Relaxed structures from a DFT study of a recoiling Si atom in Si3N4; β-Si3N4 structure, bonded to 4 N, 182-atom cell at 0 K, 25° from pointing at a bonded neighbour, on a line that passes 0.7 Å from the N atom 1.6 Å ahead

They can include metastable forms, forms that only their symmetry keeps from distorting, and reference structures, such as a clean host or a free molecule. Many lattices were held, and may come from another functional. Learned potentials proposed many of the starting structures, and made any amorphous part.

A supercell after a recoil (104 N and 78 Si atoms), relaxed in r2SCAN:
182
Lattice="11.4032 6.5836 0 11.4032 -6.5836 2.9051 7.6021 0 -11.6204" pbc="T T T"
Si 18.886 4.023 -10.951
N 12.895 -0.076 -10.899
Si 10.146 1.238 -10.91
Si 13.09 1.647 -10.898
N 11.493 2.315 -10.901
N 16.311 2.295 -10.888
N 20.472 4.725 -10.921
N 11.494 -2.079 -9.464
N 14.26 -2.041 -9.459
Si 9.9 -1.418 -9.459
Si 12.857 -1.02 -9.451
N 21.54 2.063 -9.464
Si 23.11 2.791 -9.468
N 18.081 4.519 -9.516
N 19.083 -2.089 -9.414
Si 17.494 -1.397 -9.418
Si 20.463 -1.047 -9.447
N 10.099 0.308 -9.446
N 17.645 0.317 -9.371
N 13.918 2.105 -9.447
Si 15.509 2.797 -9.438
N 15.302 4.518 -9.448
Si 16.688 5.551 -9.441
N 19.123 2.243 -8.078
Si 18.919 3.941 -8.122
Si 16.843 -4.922 -8.035
N 20.112 -4.36 -8.009
N 15.26 -4.27 -7.999
Si 15.012 -2.558 -8.008
Si 22.687 -2.553 -8.001
N 9.067 -1.888 -8.018
N 16.644 -1.921 -7.986
N 24.268 -1.845 -8.003
N 12.897 -0.068 -8
N 20.492 -0.11 -7.991
N 28.147 -0.055 -7.984
Si 10.137 1.236 -7.976
Si 25.285 1.262 -8.009
Si 20.709 1.61 -8.012
Si 13.087 1.658 -7.993
N 11.485 2.316 -7.998
N 16.293 2.293 -7.976
N 23.909 2.303 -8.009
N 16.713 6.548 -8.037
Si 17.699 1.27 -7.859
N 17.968 4.23 -6.74
N 11.477 -2.068 -6.571
N 25.266 0.326 -6.553
N 21.528 2.069 -6.559
Si 23.093 2.807 -6.557
N 17.644 -4.209 -6.545
Si 19.439 -3.839 -6.538
Si 17.476 -2.269 -6.546
N 19.15 -2.136 -6.542
N 21.872 -2.064 -6.542
N 14.236 -2.049 -6.549
Si 9.868 -1.416 -6.532
Si 25.108 -1.401 -6.544
Si 12.836 -1.016 -6.548
Si 20.485 -1.023 -6.537
N 10.098 0.306 -6.526
N 13.907 2.14 -6.546
Si 15.496 2.873 -6.545
N 15.325 4.588 -6.535
Si 13.72 5.211 -6.542
Si 16.771 5.657 -6.487
N 7.074 -0.918 -6.13
Si 17.724 1.356 -5.22
N 20.1 -4.365 -5.066
N 12.502 -4.261 -5.104
N 15.253 -4.253 -5.1
Si 22.691 -2.55 -5.089
Si 15.014 -2.543 -5.085
N 9.167 -1.965 -5.057
N 16.646 -1.907 -5.111
N 24.275 -1.846 -5.09
N 12.883 -0.064 -5.1
N 20.45 -0.059 -5.108
Si 10.102 1.264 -5.078
Si 25.278 1.277 -5.1
Si 13.072 1.663 -5.1
Si 20.652 1.697 -5.1
N 8.696 2.288 -5.081
N 11.472 2.325 -5.097
N 16.275 2.305 -5.112
N 19.09 2.402 -5.091
Si 11.271 4.042 -5.107
Si 18.866 4.219 -5.14
N 12.854 4.746 -5.105
Si 16.835 -4.917 -5.048
N 5.013 0.011 -5.004
N 19.082 -2.086 -3.671
N 21.86 -2.043 -3.656
Si 17.501 -1.373 -3.686
Si 20.454 -1.022 -3.655
N 17.677 0.345 -3.742
N 10.462 4.539 -3.655
N 17.679 -4.476 -3.611
Si 11.698 -3.784 -3.639
Si 19.283 -3.81 -3.617
N 11.509 -2.068 -3.616
N 6.632 -2.017 -3.627
N 14.268 -1.997 -3.643
Si 9.914 -1.417 -3.625
Si 5.214 -1 -3.623
Si 12.854 -1.002 -3.639
N 10.07 0.319 -3.622
N 25.245 0.355 -3.647
N 6.3 2.111 -3.622
N 13.902 2.094 -3.642
N 21.529 2.077 -3.645
Si 7.89 2.797 -3.628
Si 15.488 2.799 -3.649
N 15.263 4.508 -3.619
Si 13.681 5.195 -3.648
Si 17.71 1.277 -2.252
Si 13.912 -5.294 -2.185
N 12.505 -4.274 -2.187
N 15.254 -4.199 -2.188
Si 7.461 -2.542 -2.207
Si 15.071 -2.496 -2.192
N 9.059 -1.853 -2.174
N 16.663 -1.807 -2.218
N 5.271 -0.068 -2.156
N 12.88 -0.07 -2.18
N 20.481 -0.081 -2.199
Si 10.1 1.271 -2.167
Si 5.47 1.648 -2.171
Si 20.676 1.647 -2.203
Si 13.071 1.651 -2.19
N 8.703 2.301 -2.177
N 11.477 2.319 -2.189
N 16.302 2.284 -2.208
N 19.085 2.322 -2.207
Si 11.27 4.033 -2.209
N 12.852 4.733 -2.195
Si 16.821 -4.909 -2.144
Si 17.498 -1.383 -0.756
N 17.691 0.338 -0.774
Si 15.505 2.785 -0.751
N 10.468 4.536 -0.761
Si 13.706 5.172 -0.752
N 13.831 -6.245 -0.731
N 10.113 -4.494 -0.745
Si 11.696 -3.786 -0.741
N 11.479 -2.071 -0.717
N 19.086 -2.07 -0.74
N 6.672 -2.048 -0.733
N 14.271 -2.016 -0.732
Si 9.886 -1.395 -0.721
Si 5.268 -1.033 -0.728
Si 12.852 -1.024 -0.731
Si 20.464 -1.027 -0.745
N 2.489 0.313 -0.746
N 10.067 0.329 -0.703
N 6.316 2.108 -0.726
N 13.917 2.086 -0.738
Si 7.906 2.802 -0.721
N 15.296 4.501 -0.738
Si 13.904 -5.308 0.714
N 12.502 -4.282 0.719
N 15.281 -4.258 0.718
Si 7.478 -2.545 0.713
Si 15.077 -2.542 0.71
N 9.062 -1.845 0.742
N 16.664 -1.837 0.705
N 12.873 -0.089 0.73
N 20.498 -0.077 0.712
Si 17.715 1.277 0.688
Si 13.079 1.633 0.713
Si 20.678 1.646 0.699
N 11.488 2.307 0.707
N 16.317 2.294 0.701
N 19.092 2.322 0.716
Si 10.104 1.265 0.769
N 10.107 -4.485 2.163
Si 11.699 -3.801 2.164
N 14.268 -2.058 2.171
N 19.101 -2.059 2.183
Si 17.503 -1.396 2.16
Si 20.483 -1.018 2.168
N 17.683 0.329 2.152

A supercell after a recoil (104 N and 78 Si atoms), relaxed in r2SCAN:
182
Lattice="11.4032 6.5836 0 11.4032 -6.5836 2.9051 7.6021 0 -11.6204" pbc="T T T"
N 12.889 -0.074 -10.906
Si 10.135 1.23 -10.908
Si 13.08 1.648 -10.902
N 11.481 2.31 -10.907
N 16.299 2.298 -10.886
Si 18.862 4.037 -10.885
N 20.462 4.723 -10.908
N 11.51 -2.079 -9.479
Si 9.914 -1.438 -9.453
Si 12.857 -1.014 -9.453
N 21.522 2.077 -9.451
Si 23.098 2.791 -9.463
N 15.264 4.521 -9.482
N 18.033 4.566 -9.465
Si 16.624 5.586 -9.473
N 19.082 -2.076 -9.405
N 14.263 -2.026 -9.443
Si 17.496 -1.372 -9.396
Si 20.455 -1.018 -9.436
N 10.091 0.298 -9.447
N 13.904 2.1 -9.447
Si 15.489 2.807 -9.443
N 17.663 0.345 -9.35
Si 16.826 -4.91 -8.048
N 20.103 -4.364 -8.011
N 15.243 -4.258 -7.993
Si 22.675 -2.56 -8.007
Si 15.006 -2.545 -7.993
N 16.636 -1.906 -7.974
N 24.25 -1.849 -8.012
N 12.876 -0.069 -7.995
N 20.45 -0.06 -7.983
N 28.116 -0.038 -8.019
Si 10.133 1.225 -7.979
Si 25.266 1.271 -8.007
Si 13.078 1.656 -7.99
Si 20.646 1.695 -7.995
N 11.477 2.31 -7.997
N 16.27 2.306 -7.98
N 23.896 2.317 -8.002
N 19.082 2.397 -8.007
N 20.561 4.619 -8.017
Si 17.717 1.353 -7.87
Si 18.857 4.21 -7.945
N 7.05 -0.931 -6.963
N 17.627 -4.2 -6.555
N 21.859 -2.073 -6.554
Si 25.077 -1.393 -6.554
Si 20.478 -1.026 -6.554
N 25.214 0.334 -6.56
N 15.315 4.58 -6.586
Si 13.71 5.205 -6.558
Si 16.755 5.647 -6.6
Si 19.427 -3.842 -6.541
Si 17.467 -2.265 -6.54
N 11.466 -2.069 -6.526
N 19.142 -2.137 -6.542
N 14.225 -2.025 -6.543
Si 9.857 -1.419 -6.535
Si 12.818 -1.011 -6.539
N 10.091 0.303 -6.52
N 13.899 2.133 -6.539
N 21.518 2.067 -6.535
Si 23.083 2.805 -6.544
Si 15.489 2.865 -6.544
N 17.967 4.217 -6.345
N 27.85 0.035 -5.209
Si 17.694 1.264 -5.228
Si 16.776 -4.892 -5.078
N 20.1 -4.37 -5.076
N 12.489 -4.267 -5.093
N 15.212 -4.209 -5.097
Si 22.676 -2.558 -5.093
Si 14.991 -2.513 -5.076
N 9.054 -1.887 -5.053
N 16.635 -1.904 -5.103
N 24.251 -1.843 -5.097
N 5.254 -0.072 -5.072
N 12.876 -0.067 -5.086
N 20.486 -0.118 -5.097
Si 10.097 1.263 -5.075
Si 25.276 1.276 -5.102
Si 20.703 1.603 -5.081
Si 13.069 1.658 -5.091
N 8.683 2.274 -5.088
N 11.47 2.316 -5.083
N 16.283 2.282 -5.112
Si 11.277 4.032 -5.095
N 12.863 4.735 -5.106
N 19.118 2.236 -5.011
Si 18.91 3.934 -4.956
N 17.67 -4.49 -3.652
N 19.074 -2.108 -3.667
Si 17.492 -1.402 -3.668
N 17.65 0.311 -3.716
Si 13.698 5.182 -3.652
Si 11.694 -3.78 -3.634
Si 19.275 -3.83 -3.631
N 6.667 -2.073 -3.564
N 11.474 -2.066 -3.618
N 21.859 -2.071 -3.643
N 14.25 -2.004 -3.62
Si 9.882 -1.399 -3.611
Si 20.455 -1.062 -3.643
Si 5.267 -1.043 -3.646
Si 12.834 -1.006 -3.626
N 10.063 0.325 -3.612
N 25.236 0.349 -3.643
N 6.299 2.1 -3.634
N 13.903 2.092 -3.634
N 21.533 2.061 -3.632
Si 7.887 2.789 -3.631
Si 15.494 2.783 -3.648
N 10.466 4.532 -3.644
N 15.287 4.5 -3.65
Si 13.896 -5.3 -2.189
Si 16.859 -4.947 -2.173
N 12.509 -4.263 -2.181
N 15.274 -4.252 -2.19
Si 15.07 -2.537 -2.184
N 16.658 -1.841 -2.204
N 5.293 -0.088 -2.185
N 12.871 -0.071 -2.17
N 20.481 -0.1 -2.2
Si 10.099 1.276 -2.155
Si 17.705 1.262 -2.239
Si 5.471 1.637 -2.182
Si 13.068 1.65 -2.18
Si 20.678 1.626 -2.191
N 8.698 2.299 -2.177
N 11.476 2.32 -2.177
N 16.302 2.278 -2.201
N 19.089 2.305 -2.174
Si 11.272 4.035 -2.188
N 12.86 4.73 -2.198
Si 7.477 -2.56 -2.13
N 9.061 -1.853 -2.146
N 17.684 0.325 -0.763
N 13.865 -6.256 -0.739
N 10.116 -4.499 -0.742
Si 11.696 -3.783 -0.733
N 6.667 -2.051 -0.695
N 11.483 -2.07 -0.704
N 19.084 -2.078 -0.74
N 14.266 -2.039 -0.73
Si 9.895 -1.386 -0.697
Si 17.493 -1.397 -0.748
Si 5.261 -1.034 -0.732
Si 12.859 -1.025 -0.722
Si 20.464 -1.039 -0.742
N 2.487 0.307 -0.746
N 10.069 0.336 -0.69
N 6.31 2.102 -0.733
N 13.91 2.09 -0.73
Si 7.897 2.802 -0.723
Si 15.5 2.783 -0.745
N 10.47 4.54 -0.736
N 15.291 4.499 -0.745
Si 13.695 5.165 -0.743
Si 13.907 -5.315 0.714
N 12.502 -4.291 0.722
N 15.281 -4.265 0.721
Si 7.482 -2.541 0.744
Si 15.07 -2.547 0.719
N 16.656 -1.844 0.71
N 12.877 -0.079 0.731
N 20.497 -0.079 0.704
Si 17.708 1.275 0.695
Si 13.069 1.648 0.726
Si 20.676 1.643 0.701
N 11.477 2.319 0.736
N 16.307 2.287 0.707
N 19.089 2.323 0.727
N 9.064 -1.829 0.763
Si 10.098 1.279 0.781
N 10.101 -4.473 2.158
Si 11.696 -3.791 2.164
N 14.251 -2.051 2.173
N 19.094 -2.059 2.172
Si 17.495 -1.395 2.162
Si 20.48 -1.021 2.159
N 17.67 0.331 2.157
